Relaxed structures from a DFT study of an O vacancy in amorphous In-Ga-Zn oxide (In:Ga:Zn = 1:4:1)

They can include metastable forms and reference structures, such as a clean host or a free molecule. Learned potentials proposed many of the starting structures, and made any amorphous part.

A periodic cell (Ga48In12O101Zn12, charge +2), relaxed in r2SCAN:
173
Lattice="12.8583 0 0 0 12.8583 0 0 0 12.8583" pbc="T T T"
O 0.775 7.531 0.005
Ga 6.234 10.001 0.14
Ga 9.598 2.49 0.168
Ga 11.884 8.125 0.223
Ga 6.482 6.638 0.322
In 1.796 0.055 0.412
Ga 3.474 5.134 0.523
O 7.369 11.43 0.506
O 5.996 1.036 0.64
O 11.291 1.725 0.556
O 8.172 5.846 0.717
O 11.035 6.484 0.737
O 6.729 8.431 0.943
Zn 11.862 11.372 0.897
O 4.134 3.395 0.971
O 1.473 2.065 1.284
O 4.923 10.679 1.314
Zn 7.066 4.279 1.531
Ga 5.099 12.489 1.463
Ga 8.954 11.371 1.579
O 8.684 2.794 1.733
O 3.448 0.41 1.805
O 1.968 9.052 1.829
O 0.534 12.035 1.823
O 5.91 5.891 1.935
In 12.531 2.749 1.978
Ga 3.139 2.292 2.058
O 11.828 8.887 2.091
Zn 7.158 1.487 2.253
O 2.999 5.745 2.275
Zn 3.646 9.716 2.398
Ga 11.336 5.994 2.476
O 8.827 9.681 2.518
O 10.575 11.847 2.471
O 11.069 4.174 2.621
Ga 0.641 8.347 2.86
O 8.214 12.728 2.944
O 6.45 3.078 3.011
O 0.215 6.502 2.98
In 6.915 8.667 2.981
Ga 4.595 6.411 3.063
Ga 9.413 3.517 3.247
Ga 10.314 8.863 3.211
O 5.612 12.826 3.279
O 10.102 7.016 3.442
O 4.699 8.272 3.396
Ga 0.273 12.781 3.426
O 11.851 1.287 3.451
Ga 1.628 5.341 3.477
Ga 10.026 0.374 3.62
O 0.921 3.655 3.573
O 3.693 2.422 3.832
In 3.692 0.049 4.135
O 3.421 10.703 4.157
Ga 6.986 11.955 4.156
O 1.735 0.591 4.284
Ga 5.23 3.458 4.254
O 8.493 4.604 4.316
O 6.381 10.222 4.311
O 9.589 2.061 4.407
O 4.766 5.225 4.46
Ga 8.755 6.338 4.559
O 7.272 7.433 4.568
O 0.96 8.818 4.615
O 12.758 11.569 4.779
Zn 1.739 2.472 4.92
Zn 11.679 2.547 5.011
Ga 4.716 9.554 5.048
Zn 1.665 10.552 5.05
O 2.216 6.026 5.085
O 10.623 9.268 5.058
O 9.893 12.277 5.256
Ga 11.169 10.967 5.437
O 10.963 4.054 5.891
O 7.175 12.491 5.933
O 4.392 0.392 6.092
O 5.502 3.07 6.131
Zn 9.256 3.102 6.137
In 1.017 7.354 6.081
O 12.843 1.773 6.272
In 3.986 5.986 6.258
O 11.941 6.81 6.263
O 9.128 6.966 6.276
O 4.499 8.072 6.251
Ga 10.591 7.991 6.526
O 2.48 2.741 6.641
O 4.682 10.523 6.698
In 7.203 7.553 6.802
O 1.818 11.401 6.779
Ga 8.853 12.689 6.779
Ga 4.097 2.016 6.877
Ga 5.579 12.09 6.881
In 0.265 12.739 6.924
O 5.958 5.891 6.985
Ga 11.68 5.11 7.17
O 11.657 11.252 7.207
Ga 6.468 4.136 7.302
O 8.26 4.248 7.255
O 9.383 1.44 7.472
O 0.598 4.864 7.586
O 2.02 7.288 7.85
Ga 4.695 8.913 7.946
O 8.921 11.25 7.935
O 6.57 9.121 8.035
In 0.754 2.78 8.055
O 3.679 4.982 8.102
O 10.568 8.723 8.213
Ga 2.434 11.154 8.422
O 10.617 5.839 8.475
Ga 10.54 10.548 8.479
O 6.045 12.255 8.63
O 0.834 0.811 8.744
O 4.416 1.872 8.684
Ga 1.974 5.47 8.692
O 11.564 3.212 8.814
Ga 8.954 5.13 8.811
O 7.721 6.572 8.806
O 3.219 9.591 8.9
Ga 10.072 2.169 9.044
Zn 5.725 6.053 9.124
O 5.988 4.106 9.162
In 7.338 10.693 9.283
Ga 4.087 3.577 9.392
O 4.6 7.54 9.368
O 2.08 3.63 9.559
Ga 2.019 8.194 9.594
O 3.35 12.3 9.591
O 8.913 3.481 9.737
Ga 5.027 0.462 9.838
O 0.195 8.641 9.834
O 1.114 11.194 9.793
In 11.26 7.345 9.869
O 10.945 10.943 10.218
Ga 1.494 0.137 10.316
O 2.098 6.429 10.279
Ga 7.954 7.459 10.432
O 10.657 1.064 10.504
O 8.26 9.244 10.479
Zn 7.231 3.316 10.639
Zn 11.594 4.07 10.627
Ga 12.644 10.274 10.685
O 8.064 12.095 10.674
O 9.377 6.331 10.804
O 6.149 1.632 10.896
O 12.268 5.822 10.886
In 3.805 10.75 11.095
O 3.997 3.478 11.249
Ga 4.599 7.734 11.237
O 6.458 6.883 11.314
O 0.153 2.904 11.366
Ga 2.04 3.099 11.411
O 2.828 8.749 11.353
O 5.43 9.45 11.443
O 5.306 12.19 11.407
Ga 9.658 12.627 11.381
O 2.454 1.223 11.521
Zn 9.674 9.898 11.549
Ga 12.074 1.428 11.741
Ga 0.992 6.099 11.728
O 10.811 8.41 11.651
O 0.159 12.737 11.77
Ga 6.957 0.16 11.983
O 10.221 3.972 12.167
O 8.674 1.009 12.445
Ga 5.256 2.655 12.408
O 6.718 3.744 12.484
Ga 9.657 5.693 12.54
O 12.775 9.974 12.539
O 1.864 4.684 12.557
O 2.498 11.037 12.647
O 4.394 6.567 12.689
Ga 1.71 9.294 12.842
O 10.077 11.366 12.781

A periodic cell (Ga48In12O101Zn12, charge +2), relaxed in HSE06:
173
Lattice="12.8583 0 0 0 12.8583 0 0 0 12.8583" pbc="T T T"
Ga 9.593 2.505 0.172
Ga 11.891 8.123 0.218
Ga 6.228 10.005 0.163
Ga 6.48 6.656 0.326
In 1.792 0.065 0.423
Ga 3.478 5.141 0.525
O 7.375 11.423 0.511
O 5.991 1.032 0.643
O 11.289 1.761 0.56
O 8.16 5.853 0.709
O 11.024 6.495 0.737
Zn 11.868 11.417 0.852
O 4.123 3.393 0.958
O 6.723 8.44 0.972
O 1.468 2.07 1.299
O 4.914 10.695 1.317
Zn 7.055 4.281 1.522
Ga 5.091 12.499 1.472
Ga 8.956 11.369 1.576
O 8.686 2.813 1.736
O 3.445 0.418 1.806
O 1.973 9.044 1.823
O 0.524 12.056 1.82
O 5.885 5.884 1.913
In 12.534 2.74 2.003
Ga 3.138 2.294 2.056
O 11.835 8.866 2.094
Zn 7.16 1.5 2.251
O 3.004 5.742 2.279
Zn 3.648 9.714 2.41
O 10.562 11.876 2.445
Ga 11.345 5.999 2.469
O 8.842 9.681 2.525
O 11.083 4.18 2.613
Ga 0.649 8.345 2.859
O 6.449 3.083 3.022
O 0.224 6.5 2.974
In 6.929 8.679 2.998
O 8.205 12.73 2.953
Ga 4.599 6.413 3.062
Ga 9.432 3.523 3.244
Ga 10.325 8.857 3.209
O 5.598 12.822 3.287
O 10.114 7.014 3.444
O 4.712 8.27 3.399
Ga 0.277 12.777 3.433
O 11.858 1.281 3.462
Ga 1.632 5.338 3.476
Ga 10.022 0.374 3.617
O 0.928 3.657 3.577
O 3.693 2.429 3.825
In 3.693 0.044 4.141
O 3.421 10.701 4.17
Ga 6.98 11.962 4.157
O 1.748 0.584 4.273
Ga 5.223 3.465 4.254
O 8.52 4.616 4.305
O 6.379 10.229 4.302
O 9.601 2.064 4.396
O 4.766 5.234 4.463
Ga 8.763 6.346 4.558
O 7.289 7.445 4.572
O 0.975 8.804 4.616
O 12.765 11.556 4.769
Zn 1.751 2.463 4.918
Zn 11.671 2.515 5.045
Ga 4.721 9.554 5.047
O 2.215 6.013 5.088
O 10.639 9.269 5.054
Zn 1.665 10.546 5.074
O 9.901 12.277 5.252
Ga 11.178 10.97 5.43
O 10.964 4.035 5.915
O 7.184 12.482 5.935
O 4.412 0.39 6.084
O 5.484 3.081 6.131
Zn 9.244 3.107 6.132
In 1.019 7.34 6.068
O 4.474 8.078 6.246
O 12.843 1.742 6.294
In 3.987 5.998 6.255
O 11.951 6.803 6.272
O 9.132 6.98 6.272
Ga 10.604 7.988 6.518
O 2.471 2.698 6.652
O 4.706 10.518 6.691
In 7.218 7.548 6.813
O 1.809 11.403 6.807
Ga 8.862 12.686 6.775
Ga 4.098 2.006 6.876
Ga 5.588 12.086 6.881
O 5.953 5.912 6.99
In 0.264 12.729 6.965
O 8.232 4.248 7.241
Ga 11.683 5.104 7.176
O 11.653 11.258 7.197
Ga 6.442 4.15 7.301
O 9.381 1.435 7.476
O 0.591 4.839 7.598
O 2.008 7.268 7.833
Ga 4.696 8.912 7.937
O 8.932 11.25 7.932
O 6.575 9.114 8.024
In 0.753 2.765 8.064
O 3.674 4.969 8.078
O 10.584 8.716 8.2
O 10.613 5.828 8.478
Ga 10.548 10.536 8.467
Ga 2.421 11.144 8.451
O 6.043 12.236 8.631
O 4.424 1.859 8.679
Ga 1.977 5.462 8.677
O 0.828 0.805 8.768
O 11.567 3.195 8.828
Ga 8.947 5.119 8.781
O 7.725 6.56 8.816
O 3.203 9.571 8.867
Ga 10.071 2.168 9.047
Zn 5.728 6.062 9.13
O 5.97 4.111 9.154
In 7.355 10.696 9.269
Ga 4.08 3.564 9.381
O 4.607 7.551 9.373
O 2.086 3.623 9.55
Ga 2.023 8.185 9.575
O 3.349 12.279 9.612
O 8.901 3.481 9.713
Ga 5.028 0.448 9.837
O 0.201 8.623 9.812
O 1.105 11.19 9.815
In 11.261 7.335 9.87
O 10.962 10.924 10.196
Ga 1.471 0.126 10.341
O 2.1 6.427 10.259
Ga 7.957 7.462 10.433
O 10.645 1.073 10.522
O 8.257 9.248 10.461
Zn 7.22 3.306 10.625
Zn 11.599 4.078 10.631
Ga 12.639 10.232 10.678
O 8.059 12.096 10.679
O 9.39 6.367 10.822
O 6.144 1.621 10.894
O 12.278 5.828 10.881
In 3.804 10.763 11.13
O 3.994 3.446 11.233
Ga 4.593 7.749 11.239
O 6.462 6.91 11.322
O 2.821 8.767 11.343
O 0.156 2.909 11.366
Ga 2.042 3.097 11.403
O 5.303 12.193 11.412
Ga 9.635 12.651 11.398
O 2.429 1.216 11.531
O 5.411 9.458 11.478
Zn 9.687 9.906 11.517
O 10.847 8.434 11.632
Ga 1.004 6.106 11.713
Ga 12.069 1.447 11.751
O 0.141 12.753 11.801
Ga 6.947 0.16 11.985
O 10.197 3.981 12.155
Ga 5.253 2.654 12.401
O 8.659 1.027 12.452
O 6.714 3.733 12.475
O 1.882 4.694 12.536
Ga 9.648 5.701 12.542
O 12.781 9.973 12.535
O 4.39 6.568 12.674
O 2.488 11.049 12.656
Ga 1.708 9.3 12.84
O 10.07 11.377 12.763
O 0.776 7.532 12.85

A periodic cell (Ga48In12O101Zn12, charge +2), relaxed in r2SCAN:
173
Lattice="12.8583 0 0 0 12.8583 0 0 0 12.8583" pbc="T T T"
Ga 8.874 2.713 0.047
O 0.682 7.475 0.013
Ga 6.259 10.062 0.05
Ga 11.791 8.124 0.131
O 10.128 11.4 0.085
In 1.608 12.784 0.331
Ga 6.42 6.675 0.366
O 7.468 11.423 0.457
O 5.953 0.98 0.608
Ga 3.422 5.116 0.61
O 8.039 5.845 0.747
O 10.897 6.535 0.707
O 10.507 1.622 0.776
O 6.678 8.485 0.899
O 4.144 3.381 0.97
Zn 11.935 11.146 1.136
In 12.228 2.617 1.16
O 1.331 1.991 1.405
O 5.042 10.731 1.353
Ga 5.041 12.525 1.533
Ga 8.995 11.33 1.666
O 3.376 0.426 1.804
O 8.399 2.905 1.814
O 2.056 8.862 1.77
O 11.766 8.959 1.93
Ga 3.048 2.299 2.005
O 0.658 11.905 1.999
O 5.911 6.157 2.144
Zn 7.191 4.648 2.241
Zn 3.624 9.799 2.271
O 11.159 4.083 2.449
O 2.957 5.676 2.358
Ga 11.291 5.928 2.393
Zn 7.051 1.576 2.47
O 8.783 9.644 2.549
Ga 0.576 8.212 2.618
O 10.62 11.714 2.678
O 0.185 6.397 2.78
O 8.248 12.735 2.903
In 6.835 8.63 2.958
O 6.256 3.157 3.159
Ga 9.546 3.436 3.158
Ga 4.453 6.474 3.2
Ga 10.353 8.924 3.205
O 5.633 0.051 3.292
Ga 0.278 0.107 3.407
O 11.82 1.382 3.379
O 10.24 7.069 3.46
O 4.604 8.34 3.45
Ga 1.542 5.418 3.633
Ga 10.095 0.434 3.654
O 3.557 2.461 3.805
O 8.541 4.823 3.785
O 0.838 3.785 3.968
O 3.373 10.774 4.047
In 3.64 0.095 4.091
Ga 7.026 11.923 4.074
O 0.546 8.838 4.29
O 6.317 10.237 4.293
O 9.483 2.094 4.397
Ga 5.031 3.516 4.373
O 1.69 0.599 4.506
Ga 8.844 6.417 4.517
O 4.632 5.295 4.606
O 7.317 7.469 4.588
Zn 1.492 10.468 4.551
Zn 12.054 2.891 4.776
O 12.773 11.692 4.786
Zn 1.854 2.544 4.972
O 2.206 6.403 5.049
Ga 4.638 9.589 5.005
O 10.546 9.355 5.063
O 9.923 12.359 5.312
Ga 11.181 11.031 5.411
O 10.979 4.159 5.805
O 7.261 12.455 5.83
O 4.468 0.513 5.961
In 1.106 7.864 6.091
Zn 9.45 2.989 6.221
O 5.359 3.126 6.204
O 9.191 6.961 6.259
O 12.08 7.029 6.334
O 4.552 8.172 6.308
O 12.57 1.776 6.361
In 3.845 6.108 6.411
O 1.682 9.87 6.42
Ga 10.608 8.084 6.509
O 4.552 10.719 6.624
Ga 5.646 12.209 6.716
In 0.407 12.757 6.687
O 2.345 2.553 6.785
In 7.221 7.54 6.778
Ga 8.867 12.712 6.818
Ga 4.027 1.984 6.95
Ga 11.73 5.304 7.018
O 8.227 4.276 7.105
O 5.878 5.963 7.093
O 11.751 11.294 7.173
Ga 6.418 4.191 7.278
O 9.347 1.468 7.546
Ga 2.831 10.761 7.462
O 0.551 4.815 7.567
O 2.173 12.426 7.715
O 2.149 7.189 7.813
O 6.555 9.153 8.036
In 0.558 2.761 8.055
O 3.587 4.835 8.11
Ga 4.753 8.721 8.099
O 8.977 11.364 8.097
O 10.513 8.781 8.208
O 10.639 5.853 8.411
O 6.316 12.453 8.361
Ga 10.648 10.616 8.471
O 4.415 1.825 8.717
Ga 8.973 5.131 8.668
Ga 1.902 5.379 8.689
O 7.776 6.631 8.805
O 3.297 9.627 8.869
O 11.556 3.184 9.041
O 0.474 0.932 9.185
Ga 10.074 2.108 9.152
O 5.958 4.082 9.156
Zn 5.871 6.03 9.289
In 7.289 10.74 9.275
Ga 4.028 3.515 9.424
O 4.569 7.414 9.442
Ga 2.022 8.116 9.521
O 1.958 3.55 9.638
Ga 2.024 0.017 9.652
Ga 5.349 0.419 9.722
O 8.905 3.515 9.652
O 0.24 8.651 9.742
In 11.257 7.354 9.834
O 3.791 12.373 9.96
O 11.147 10.954 10.175
O 2.002 6.358 10.253
O 1.437 11.221 10.282
Zn 7.208 3.188 10.446
Ga 8.01 7.583 10.447
O 10.746 1.044 10.533
O 8.258 9.403 10.563
Ga 12.786 10.276 10.669
Zn 11.445 4.022 10.825
O 9.366 6.407 10.832
Ga 12.616 1.217 10.891
O 6.127 1.549 10.933
O 12.184 5.79 10.918
O 6.385 11.827 10.858
In 3.507 10.627 10.979
O 3.976 3.318 11.279
O 6.478 6.969 11.303
Ga 4.575 7.723 11.303
O 2.753 8.608 11.328
O 1.959 1.125 11.407
Ga 1.964 3.063 11.468
O 10.794 8.513 11.547
O 5.229 9.487 11.499
Zn 9.816 10.152 11.47
Ga 0.926 6.059 11.722
O 12.834 2.879 11.812
Ga 7.066 0.122 12.114
O 8.632 1.01 12.106
O 12.42 0.027 12.324
Ga 10.448 0.325 12.291
O 10.058 3.994 12.281
Ga 5.361 2.659 12.433
O 7.036 3.479 12.378
O 12.834 9.949 12.532
O 1.858 4.67 12.571
Ga 9.524 5.739 12.551
O 4.457 6.453 12.708
Ga 1.701 9.213 12.842
O 2.616 10.942 12.847

A periodic cell (Ga48In12O101Zn12, charge +2), relaxed in HSE06:
173
Lattice="12.8583 0 0 0 12.8583 0 0 0 12.8583" pbc="T T T"
Ga 8.868 2.72 0.036
O 0.681 7.478 0.01
Ga 11.794 8.12 0.132
Ga 6.236 10.06 0.084
O 10.118 11.411 0.086
In 1.595 12.794 0.327
Ga 6.413 6.685 0.377
O 7.457 11.413 0.463
O 5.947 0.972 0.596
Ga 3.428 5.117 0.612
O 8.028 5.849 0.736
O 10.889 6.54 0.713
O 10.525 1.644 0.76
O 6.658 8.489 0.937
O 4.138 3.377 0.958
In 12.238 2.627 1.135
Zn 11.928 11.156 1.131
O 1.327 2.01 1.4
O 5.013 10.746 1.354
Ga 5.029 12.536 1.53
Ga 8.99 11.33 1.669
O 3.369 0.433 1.801
O 8.405 2.907 1.803
O 2.053 8.87 1.76
O 11.773 8.948 1.934
Ga 3.045 2.299 2.002
O 0.638 11.935 1.988
O 5.893 6.13 2.132
Zn 7.199 4.65 2.248
Zn 3.624 9.785 2.296
O 11.169 4.085 2.426
O 2.957 5.673 2.363
Ga 11.3 5.93 2.39
Zn 7.056 1.581 2.465
Ga 0.584 8.207 2.615
O 8.789 9.642 2.555
O 10.608 11.718 2.681
O 0.193 6.394 2.779
O 8.24 12.729 2.908
In 6.844 8.646 2.983
Ga 9.559 3.435 3.136
O 6.275 3.156 3.179
Ga 4.458 6.468 3.199
Ga 10.36 8.923 3.202
O 5.621 0.048 3.288
Ga 0.275 0.108 3.416
O 11.812 1.369 3.406
O 10.251 7.071 3.461
O 4.614 8.332 3.46
Ga 1.543 5.412 3.641
Ga 10.095 0.434 3.66
O 3.564 2.469 3.794
O 8.574 4.833 3.768
O 0.843 3.788 3.999
In 3.641 0.089 4.086
O 3.37 10.77 4.062
Ga 7.015 11.932 4.076
O 0.584 8.818 4.287
O 6.309 10.244 4.295
O 9.481 2.101 4.38
Ga 5.032 3.517 4.369
O 1.706 0.6 4.471
Ga 8.852 6.423 4.512
O 4.629 5.293 4.607
O 7.328 7.474 4.591
Zn 1.487 10.463 4.582
Zn 12.062 2.883 4.794
O 12.781 11.703 4.81
Zn 1.866 2.527 4.978
Ga 4.633 9.585 5.012
O 2.204 6.385 5.066
O 10.573 9.357 5.058
O 9.916 12.357 5.314
Ga 11.18 11.039 5.408
O 10.989 4.144 5.835
O 7.253 12.449 5.832
O 4.466 0.51 5.953
In 1.113 7.85 6.093
Zn 9.436 2.989 6.209
O 5.364 3.131 6.199
O 9.194 6.979 6.25
O 12.089 7.023 6.342
O 4.52 8.173 6.311
O 12.615 1.765 6.374
In 3.85 6.106 6.405
O 1.665 9.853 6.441
Ga 10.623 8.083 6.504
O 4.539 10.716 6.625
Ga 5.634 12.2 6.71
In 0.381 12.743 6.734
O 2.367 2.567 6.79
In 7.236 7.532 6.786
Ga 8.86 12.708 6.818
Ga 4.04 1.982 6.944
Ga 11.736 5.302 7.031
O 8.216 4.281 7.095
O 5.882 5.976 7.085
O 11.728 11.304 7.175
Ga 6.41 4.201 7.274
O 9.35 1.462 7.541
Ga 2.821 10.747 7.468
O 0.548 4.814 7.597
O 2.153 12.405 7.724
O 2.144 7.192 7.819
O 6.55 9.142 8.019
In 0.578 2.764 8.058
O 3.598 4.848 8.111
Ga 4.747 8.711 8.096
O 8.969 11.359 8.092
O 10.527 8.778 8.198
O 10.636 5.853 8.418
O 6.295 12.427 8.355
Ga 10.635 10.606 8.47
O 4.435 1.822 8.707
Ga 8.971 5.126 8.651
Ga 1.915 5.388 8.688
O 7.775 6.62 8.812
O 3.3 9.622 8.871
O 11.571 3.165 9.05
Ga 10.08 2.109 9.143
O 5.955 4.087 9.146
O 0.486 0.941 9.191
Zn 5.868 6.033 9.285
In 7.288 10.731 9.26
Ga 4.029 3.505 9.414
O 4.58 7.424 9.454
Ga 2.012 8.119 9.524
O 8.901 3.51 9.626
O 1.977 3.55 9.633
Ga 2.019 0.008 9.666
Ga 5.351 0.404 9.721
O 0.233 8.644 9.749
In 11.253 7.352 9.845
O 3.786 12.375 9.978
O 1.997 6.364 10.25
O 11.147 10.944 10.165
O 1.429 11.21 10.269
Zn 7.203 3.178 10.429
Ga 8.007 7.585 10.448
O 10.738 1.048 10.531
O 8.272 9.4 10.526
Ga 12.78 10.268 10.668
Zn 11.45 4.033 10.822
O 9.369 6.431 10.844
O 6.413 11.828 10.838
Ga 12.605 1.231 10.883
O 6.131 1.535 10.925
O 12.187 5.801 10.923
In 3.493 10.627 10.979
O 3.983 3.298 11.267
O 6.479 6.998 11.319
Ga 4.574 7.735 11.309
O 2.746 8.615 11.328
O 1.956 1.127 11.414
Ga 1.976 3.06 11.46
O 10.806 8.517 11.549
O 5.209 9.501 11.529
Zn 9.82 10.151 11.466
Ga 0.932 6.065 11.72
O 12.841 2.885 11.806
Ga 7.069 0.113 12.109
O 8.632 1.005 12.129
O 12.417 0.04 12.311
Ga 10.449 0.335 12.294
O 10.038 4.005 12.262
Ga 5.363 2.649 12.422
O 7.036 3.464 12.361
O 12.829 9.95 12.53
O 1.875 4.676 12.554
Ga 9.517 5.746 12.552
O 4.456 6.456 12.703
Ga 1.694 9.227 12.84
O 2.592 10.96 12.826

A periodic cell (Ga48In12O101Zn12, charge +2), relaxed in r2SCAN:
173
Lattice="12.8583 0 0 0 12.8583 0 0 0 12.8583" pbc="T T T"
Ga 6.143 10.114 0.137
Ga 9.646 2.454 0.208
Ga 11.776 8.171 0.166
Ga 6.475 6.691 0.332
In 1.723 12.752 0.453
O 11.37 1.79 0.556
Ga 3.44 5.25 0.64
O 7.392 11.455 0.638
O 5.971 1.177 0.663
O 8.126 5.799 0.667
O 10.973 6.484 0.693
O 3.978 3.406 0.826
Zn 11.842 11.503 0.848
O 6.724 8.486 0.913
O 1.489 2.197 1.073
Ga 5.039 12.442 1.242
Zn 7.031 4.256 1.442
O 4.946 10.59 1.513
Ga 8.971 11.373 1.626
O 3.419 0.399 1.716
O 8.69 2.778 1.74
O 2.005 9.031 1.666
O 5.87 5.893 1.917
O 0.55 11.945 1.924
Ga 3.135 2.262 2.024
In 12.564 2.786 2.049
O 11.76 8.872 2.001
Zn 7.053 1.494 2.326
O 3.023 5.883 2.356
Ga 11.304 5.989 2.419
Zn 3.594 9.651 2.439
O 10.588 11.917 2.456
O 11.063 4.178 2.608
Ga 0.619 8.277 2.584
O 8.84 9.706 2.601
O 0.204 6.452 2.816
O 6.493 3.183 2.992
In 6.898 8.733 2.97
O 8.226 12.769 2.987
Ga 4.661 6.43 3.151
Ga 10.359 8.896 3.244
O 5.616 12.841 3.167
Ga 9.435 3.481 3.253
O 1.086 3.742 3.413
O 10.123 7.039 3.431
O 11.904 1.319 3.51
Ga 1.627 5.482 3.546
O 4.704 8.281 3.483
Ga 0.298 12.8 3.482
Ga 10.005 0.374 3.647
O 3.791 2.482 3.735
O 1.808 0.779 4.034
In 3.734 0.072 4.09
Ga 6.948 11.962 4.099
O 3.41 10.728 4.164
Ga 5.338 3.46 4.346
O 0.904 8.767 4.274
O 6.383 10.227 4.38
O 9.648 2.068 4.464
O 8.728 4.598 4.469
O 4.717 5.222 4.524
Ga 8.771 6.382 4.53
O 7.222 7.373 4.526
Zn 1.983 2.635 4.7
Zn 1.566 10.494 4.795
O 12.834 11.601 4.812
O 10.691 9.339 5.073
Ga 4.707 9.57 5.067
O 2.114 6.118 5.227
Zn 11.605 2.135 5.296
O 9.957 12.306 5.301
Ga 11.271 11.038 5.508
O 7.194 12.531 5.864
O 4.392 0.623 6.016
O 5.825 3.066 6.046
Zn 9.32 3.321 6.141
O 11.274 3.879 6.113
In 1.154 7.818 6.091
O 9.166 7.072 6.219
In 3.928 5.951 6.313
O 12.098 6.985 6.333
O 4.445 8.124 6.324
O 2.069 2.66 6.544
Ga 10.64 8.075 6.525
O 1.606 9.814 6.626
O 4.638 10.717 6.652
O 12.245 1.207 6.816
In 7.212 7.497 6.811
Ga 5.587 12.339 6.779
Ga 8.848 12.754 6.758
O 2.27 12.403 7.048
Ga 11.75 5.317 7.126
O 5.854 5.904 7.124
Ga 3.038 1.277 7.237
Ga 6.545 4.14 7.251
O 8.335 4.428 7.317
O 11.691 11.075 7.301
Ga 2.914 10.756 7.443
O 9.219 1.519 7.496
In 0.313 12.461 7.676
In 0.31 2.777 7.84
O 0.504 4.846 7.918
O 2.063 7.368 7.922
O 8.914 11.299 7.923
O 6.517 9.115 8.012
Ga 4.714 8.676 8.109
O 3.414 4.765 8.174
O 10.491 8.706 8.258
O 4.298 1.848 8.519
O 10.661 5.923 8.465
Ga 10.472 10.516 8.538
O 6.125 12.342 8.537
Ga 1.912 5.682 8.67
O 1.531 1.372 8.78
O 7.741 6.633 8.798
Ga 9.03 5.186 8.929
O 3.341 9.704 8.925
O 11.45 3.175 8.989
Ga 9.962 2.14 9.072
O 5.999 4.038 9.154
In 7.331 10.706 9.213
Ga 4.192 3.517 9.298
Zn 5.889 5.991 9.296
O 4.557 7.35 9.414
Ga 5.114 0.598 9.62
Ga 1.941 8.332 9.618
O 0.857 11.719 9.631
O 8.848 3.475 9.764
O 3.639 12.35 9.751
In 11.338 7.442 9.857
O 0.196 8.934 9.912
Ga 1.984 0.27 10.151
O 1.976 6.464 10.313
O 10.838 11.032 10.259
Ga 7.989 7.502 10.436
O 8.275 9.279 10.411
O 10.648 1.022 10.495
Zn 7.243 3.294 10.701
Zn 11.609 4.05 10.708
O 9.318 6.236 10.748
O 7.94 12.079 10.719
Ga 12.65 10.727 10.803
O 6.035 1.513 10.911
O 12.197 5.842 10.925
In 3.867 10.734 11.033
O 3.716 3.313 11.073
Ga 4.574 7.723 11.25
O 0.267 2.812 11.272
O 6.479 6.878 11.293
O 2.837 8.712 11.303
Ga 9.612 12.585 11.345
O 5.446 9.411 11.391
O 10.637 8.331 11.631
Zn 9.629 9.904 11.588
O 2.416 1.087 11.724
Ga 12.094 1.363 11.718
Ga 0.92 6.092 11.773
Ga 1.979 2.931 12.034
O 12.723 12.544 12.044
Ga 6.95 0.136 12.119
O 10.212 3.946 12.173
O 5.303 11.942 12.161
O 8.667 1.044 12.385
Ga 5.131 2.621 12.352
O 6.525 3.79 12.39
O 2.36 11.001 12.4
Ga 9.634 5.669 12.505
O 12.679 9.961 12.532
O 1.825 4.754 12.674
O 4.4 6.569 12.681
Ga 1.64 9.272 12.723
O 10.007 11.361 12.793
O 0.68 7.55 12.855
